Relaxed structures: P63/mmc Al5C3N(0001) on Fm-3m CaS(100)

5 cells of Al5C3N(0001) on 3 of CaS(100), with [1-100] along [001]; the film is strained by +2.7% and −1.2% in the plane and −0.2% along its normal. The learned potential PET-MAD placed the film on the substrate, for up to three pairs of terminations. DFT then relaxed up to 6 Å on each side of the interface, with the rest of the substrate held and the rest of the film rigid, and the same atoms of each slab alone.

The interface (50 Al, 30 C, 21 Ca, 10 N and 21 S atoms), relaxed in r2SCAN+rVV10:
132
Lattice="4.0193 4.0193 0 -8.0386 4.0193 0 0 0 51.84" pbc="T T F"
S -2.006 2.008 6.65
S -6.026 6.027 6.65
S -2.007 6.027 6.65
Ca -4.016 4.017 6.731
Ca 0.003 4.017 6.731
Ca -4.016 8.036 6.731
S 0 -0.001 9.525
Ca -2.007 2.009 9.49
S -4.019 4.019 9.525
S 0.001 4.019 9.525
Ca -6.027 6.028 9.49
Ca -2.007 6.028 9.49
Ca 0 0 12.347
S -2.01 2.01 12.347
S 2.01 2.01 12.347
Ca -4.019 4.019 12.347
Ca 0 4.019 12.347
S -2.01 6.029 12.347
S 0 0 15.189
Ca -2.01 2.01 15.189
Ca 2.01 2.01 15.189
S -4.019 4.019 15.189
S 0 4.019 15.189
Ca -2.01 6.029 15.189
Ca 0 0 18.032
S -2.01 2.01 18.032
S 2.01 2.01 18.032
Ca -4.019 4.019 18.032
Ca 0 4.019 18.032
S -2.01 6.029 18.032
Ca -2.003 2.021 20.838
S 0.007 4.032 20.837
Ca 2.004 2.02 20.871
S -8.035 4.021 20.89
S -4.022 4.028 20.89
Ca -2.004 6.028 20.87
S -1.988 2.046 23.648
Ca 0.004 0.07 23.729
S 1.951 2.069 23.693
Ca -3.959 4.033 23.731
Ca 0.051 4.082 23.657
S -1.959 5.98 23.699
Al -2.211 1.87 26.126
Al 1.069 2.584 26.292
Al -1.501 5.157 26.26
C 0.406 4.49 26.44
C -0.363 1.276 26.617
C -2.813 3.725 26.599
Al -4.674 4.289 26.743
C -1.98 6.943 26.842
Al -3.822 7.456 26.757
C -5.182 6.129 26.853
Al 0.453 4.546 28.445
Al -0.391 1.395 28.566
Al -2.692 3.7 28.553
Al -5.238 6.154 28.74
Al -1.949 6.888 28.732
C -2.248 1.845 29.552
C 0.938 2.671 29.612
C -4.653 4.232 29.647
C -1.419 5.028 29.607
C -3.875 7.474 29.648
Al -4.093 2.351 30.596
Al -0.884 3.208 30.597
Al 2.275 4.014 30.598
Al -6.603 4.757 30.618
Al -3.348 5.525 30.617
C -4.128 2.373 32.522
C -0.913 3.177 32.522
C 2.303 3.981 32.522
C -6.54 4.785 32.522
C -3.324 5.588 32.522
Al -2.275 1.815 32.809
Al 0.941 2.619 32.809
Al -4.686 4.227 32.809
Al -1.471 5.03 32.809
Al -3.883 7.442 32.809
N -2.277 1.816 34.793
Al -4.133 2.371 34.792
N 0.939 2.62 34.793
Al -0.917 3.175 34.792
Al 2.298 3.979 34.792
N -4.688 4.228 34.793
Al -6.544 4.783 34.792
N -1.473 5.031 34.793
Al -3.329 5.587 34.792
N -3.884 7.443 34.793
Al -2.277 1.816 36.775
Al 0.939 2.62 36.775
Al -4.688 4.227 36.775
Al -1.473 5.031 36.775
Al -3.884 7.443 36.775
C -4.13 2.373 37.064
C -0.915 3.177 37.064
C 2.301 3.981 37.064
C -6.542 4.785 37.064
C -3.326 5.589 37.064
Al -4.144 2.362 38.982
Al -0.929 3.166 38.982
Al 2.287 3.97 38.982
Al -6.556 4.774 38.982
Al -3.34 5.577 38.982
C -2.256 1.837 39.973
C 0.959 2.641 39.973
C -4.668 4.249 39.973
C -1.452 5.053 39.973
C -3.864 7.464 39.973
Al -0.365 1.315 40.962
Al -2.777 3.726 40.962
Al 0.439 4.53 40.962
Al -5.188 6.138 40.962
Al -1.973 6.942 40.962
C -0.374 1.304 42.874
C -2.785 3.716 42.874
C 0.43 4.519 42.874
C -5.197 6.127 42.874
C -1.981 6.931 42.874
Al -2.227 1.862 43.191
Al 0.988 2.666 43.191
Al -4.639 4.274 43.191
Al -1.423 5.078 43.191
Al -3.835 7.489 43.191
Al -0.371 1.308 45.073
Al -2.782 3.72 45.073
Al 0.433 4.524 45.073
Al -5.194 6.131 45.073
Al -1.978 6.935 45.073
N -2.228 1.86 45.212
N 0.987 2.664 45.212
N -4.64 4.272 45.212
N -1.425 5.075 45.212
N -3.836 7.487 45.212

The strained slab of P63/mmc Al5C3N(0001) alone (50 Al, 30 C and 10 N atoms), relaxed in r2SCAN+rVV10:
90
Lattice="4.0193 4.0193 0 -8.0386 4.0193 0 0 0 32" pbc="T T F"
Al -2.228 1.867 6.63
Al 0.988 2.671 6.63
Al -4.639 4.279 6.63
Al -1.424 5.083 6.63
Al -3.836 7.494 6.63
C -0.372 1.311 6.848
C -2.784 3.723 6.848
C 0.432 4.526 6.848
C -5.195 6.134 6.848
C -1.98 6.938 6.848
Al -0.358 1.325 8.785
Al -2.77 3.737 8.785
Al 0.446 4.541 8.785
Al -5.181 6.148 8.785
Al -1.966 6.952 8.785
C -2.248 1.847 9.785
C 0.968 2.651 9.785
C -4.66 4.259 9.785
C -1.444 5.063 9.785
C -3.856 7.474 9.786
Al -4.138 2.369 10.777
Al -0.922 3.173 10.777
Al 2.293 3.977 10.777
Al -6.55 4.781 10.777
Al -3.334 5.584 10.777
C -4.127 2.379 12.693
C -0.912 3.183 12.693
C 2.304 3.987 12.693
C -6.539 4.791 12.693
C -3.323 5.595 12.693
Al -2.274 1.822 12.98
Al 0.942 2.626 12.98
Al -4.686 4.233 12.98
Al -1.47 5.037 12.98
Al -3.882 7.449 12.98
N -2.276 1.822 14.964
Al -4.132 2.378 14.963
N 0.94 2.626 14.964
Al -0.916 3.182 14.963
Al 2.299 3.986 14.963
N -4.687 4.234 14.964
Al -6.543 4.79 14.963
N -1.472 5.038 14.964
Al -3.328 5.593 14.963
N -3.883 7.449 14.964
Al -2.276 1.822 16.946
Al 0.94 2.626 16.946
Al -4.687 4.234 16.946
Al -1.472 5.038 16.946
Al -3.884 7.449 16.946
C -4.129 2.38 17.235
C -0.914 3.184 17.235
C 2.302 3.988 17.235
C -6.541 4.792 17.235
C -3.325 5.595 17.235
Al -4.143 2.369 19.153
Al -0.928 3.172 19.153
Al 2.288 3.976 19.153
Al -6.555 4.78 19.153
Al -3.34 5.584 19.153
C -2.255 1.844 20.144
C 0.96 2.647 20.144
C -4.667 4.255 20.144
C -1.451 5.059 20.144
C -3.863 7.471 20.144
Al -0.364 1.321 21.133
Al -2.776 3.733 21.133
Al 0.439 4.537 21.133
Al -5.188 6.144 21.133
Al -1.972 6.948 21.133
C -0.373 1.31 23.045
C -2.784 3.722 23.045
C 0.431 4.526 23.045
C -5.196 6.134 23.045
C -1.98 6.938 23.045
Al -2.226 1.869 23.362
Al 0.989 2.672 23.362
Al -4.638 4.28 23.362
Al -1.423 5.084 23.362
Al -3.834 7.496 23.362
Al -0.37 1.315 25.244
Al -2.781 3.726 25.244
Al 0.434 4.53 25.244
Al -5.193 6.138 25.244
Al -1.977 6.942 25.244
N -2.228 1.867 25.383
N 0.988 2.67 25.383
N -4.639 4.278 25.383
N -1.424 5.082 25.383
N -3.835 7.494 25.383

The interface (50 Al, 30 C, 21 Ca, 10 N and 21 S atoms), relaxed in r2SCAN+rVV10:
132
Lattice="4.0193 4.0193 0 -8.0386 4.0193 0 0 0 51.84" pbc="T T F"
S -2.006 2.008 6.575
S -6.026 6.027 6.575
S -2.007 6.027 6.575
Ca -4.016 4.017 6.656
Ca 0.003 4.017 6.656
Ca -4.016 8.036 6.656
S 0 -0.001 9.45
Ca -2.007 2.009 9.415
S -4.019 4.019 9.45
S 0.001 4.019 9.45
Ca -6.027 6.028 9.415
Ca -2.007 6.028 9.415
Ca 0 0 12.272
S -2.01 2.01 12.272
S 2.01 2.01 12.272
Ca -4.019 4.019 12.272
Ca 0 4.019 12.272
S -2.01 6.029 12.272
S 0 0 15.114
Ca -2.01 2.01 15.114
Ca 2.01 2.01 15.114
S -4.019 4.019 15.114
S 0 4.019 15.114
Ca -2.01 6.029 15.114
Ca 0 0 17.956
S -2.01 2.01 17.956
S 2.01 2.01 17.956
Ca -4.019 4.019 17.956
Ca 0 4.019 17.956
S -2.01 6.029 17.956
S -0.008 0.01 20.796
Ca -2.01 2.007 20.78
Ca 2.003 2.017 20.787
S -4.011 4.012 20.796
S 0 4.018 20.798
Ca -2.004 6.025 20.781
S 1.97 2.048 23.579
Ca -7.999 4.041 23.609
Ca 0.023 4.04 23.649
Ca -4.002 4.06 23.6
S -1.981 5.996 23.552
S -2.006 1.998 23.707
Al -2.154 1.746 26.134
N 0.478 4.369 26.347
N -0.284 1.118 26.435
N -2.755 3.603 26.468
Al 1.111 2.474 26.575
Al -1.406 4.988 26.638
N -5.07 5.982 26.606
N -1.904 6.842 26.623
Al -4.583 4.15 26.819
Al -3.74 7.325 26.802
Al 0.543 4.413 28.433
Al -0.357 1.205 28.483
Al -2.675 3.521 28.504
Al -5.131 6.005 28.603
Al -1.896 6.792 28.616
C 1.041 2.543 28.795
C -1.33 4.921 28.807
C -2.161 1.714 28.883
C -4.532 4.139 28.887
C -3.764 7.387 28.877
Al 1.023 2.536 30.73
Al -1.339 4.903 30.737
Al -2.17 1.704 30.774
Al -4.547 4.127 30.788
Al -3.777 7.372 30.782
C -0.271 1.197 31.76
C -2.682 3.608 31.76
C 0.533 4.412 31.76
C -5.094 6.02 31.76
C -1.878 6.824 31.76
Al -4.01 2.279 32.751
Al -0.794 3.083 32.751
Al 2.421 3.887 32.751
Al -6.421 4.691 32.751
Al -3.206 5.495 32.751
C -4.025 2.267 34.668
C -0.81 3.071 34.668
C 2.406 3.875 34.668
C -6.437 4.679 34.668
C -3.221 5.483 34.668
Al -0.251 1.218 34.957
Al -2.663 3.629 34.957
Al 0.553 4.433 34.957
Al -5.074 6.041 34.957
Al -1.859 6.845 34.957
N -0.25 1.216 36.94
Al -4.021 2.268 36.941
Al -0.805 3.072 36.941
N -2.661 3.628 36.94
Al 2.41 3.876 36.941
N 0.554 4.432 36.94
Al -6.432 4.68 36.941
Al -3.217 5.484 36.941
N -5.073 6.04 36.94
N -1.857 6.843 36.94
Al -0.25 1.217 38.925
Al -2.661 3.628 38.925
Al 0.554 4.432 38.925
Al -5.073 6.04 38.925
Al -1.857 6.844 38.925
C -4.024 2.266 39.213
C -0.808 3.07 39.213
C 2.407 3.874 39.213
C -6.435 4.678 39.213
C -3.22 5.482 39.213
Al -4.015 2.269 41.127
Al -0.8 3.073 41.127
Al 2.416 3.877 41.127
Al -6.426 4.681 41.127
Al -3.211 5.485 41.127
C -0.28 1.186 42.11
C -2.691 3.598 42.11
C 0.524 4.402 42.11
C -5.103 6.01 42.11
C -1.887 6.813 42.11
Al -2.167 1.708 43.113
Al 1.049 2.511 43.113
Al -4.578 4.119 43.113
Al -1.363 4.923 43.113
Al -3.775 7.335 43.113
C -2.159 1.717 45.056
C 1.056 2.521 45.056
C -4.571 4.128 45.056
C -1.355 4.932 45.056
C -3.767 7.344 45.056
Al -0.304 1.161 45.286
Al -2.716 3.573 45.286
Al 0.5 4.377 45.286
Al -5.127 5.984 45.286
Al -1.912 6.788 45.286

The strained slab of P63/mmc Al5C3N(0001) alone (50 Al, 30 C and 10 N atoms), relaxed in r2SCAN+rVV10:
90
Lattice="4.0193 4.0193 0 -8.0386 4.0193 0 0 0 32" pbc="T T F"
N -0.298 1.171 6.622
N -2.711 3.581 6.622
N 0.506 4.385 6.623
N -5.12 5.993 6.622
N -1.906 6.796 6.622
Al -2.156 1.723 6.759
Al 1.06 2.527 6.759
Al -4.568 4.135 6.76
Al -1.352 4.938 6.76
Al -3.764 7.351 6.759
Al -0.297 1.171 8.637
Al -2.709 3.583 8.637
Al 0.507 4.386 8.637
Al -5.12 5.994 8.637
Al -1.905 6.798 8.637
C -2.15 1.73 8.947
C 1.066 2.534 8.947
C -4.561 4.141 8.947
C -1.346 4.945 8.947
C -3.757 7.357 8.947
Al -2.161 1.72 10.86
Al 1.055 2.524 10.86
Al -4.572 4.132 10.86
Al -1.357 4.936 10.86
Al -3.768 7.347 10.86
C -0.27 1.2 11.855
C -2.681 3.612 11.855
C 0.534 4.416 11.855
C -5.093 6.024 11.855
C -1.878 6.827 11.855
Al -4.009 2.283 12.845
Al -0.794 3.087 12.845
Al 2.422 3.891 12.845
Al -6.42 4.694 12.845
Al -3.205 5.498 12.845
C -4.024 2.271 14.763
C -0.809 3.074 14.763
C 2.407 3.878 14.763
C -6.436 4.682 14.763
C -3.22 5.486 14.763
Al -0.25 1.221 15.051
Al -2.662 3.633 15.051
Al 0.554 4.437 15.051
Al -5.073 6.044 15.051
Al -1.858 6.848 15.051
N -0.249 1.22 17.035
Al -4.02 2.272 17.035
Al -0.804 3.076 17.035
N -2.66 3.632 17.035
Al 2.411 3.88 17.035
N 0.555 4.436 17.035
Al -6.431 4.684 17.035
Al -3.216 5.487 17.035
N -5.072 6.043 17.035
N -1.857 6.847 17.035
Al -0.249 1.22 19.019
Al -2.66 3.632 19.019
Al 0.555 4.436 19.019
Al -5.072 6.044 19.019
Al -1.857 6.847 19.019
C -4.023 2.27 19.307
C -0.807 3.074 19.307
C 2.408 3.877 19.307
C -6.434 4.681 19.307
C -3.219 5.485 19.307
Al -4.014 2.273 21.221
Al -0.799 3.077 21.221
Al 2.417 3.881 21.221
Al -6.426 4.684 21.221
Al -3.21 5.488 21.221
C -0.279 1.19 22.204
C -2.69 3.601 22.204
C 0.525 4.405 22.204
C -5.102 6.013 22.204
C -1.887 6.817 22.204
Al -2.166 1.711 23.207
Al 1.049 2.515 23.207
Al -4.578 4.123 23.207
Al -1.362 4.927 23.207
Al -3.774 7.338 23.207
C -2.158 1.72 25.15
C 1.057 2.524 25.15
C -4.57 4.132 25.15
C -1.354 4.936 25.15
C -3.766 7.347 25.15
Al -0.303 1.165 25.381
Al -2.715 3.576 25.381
Al 0.5 4.38 25.381
Al -5.127 5.988 25.381
Al -1.911 6.792 25.381
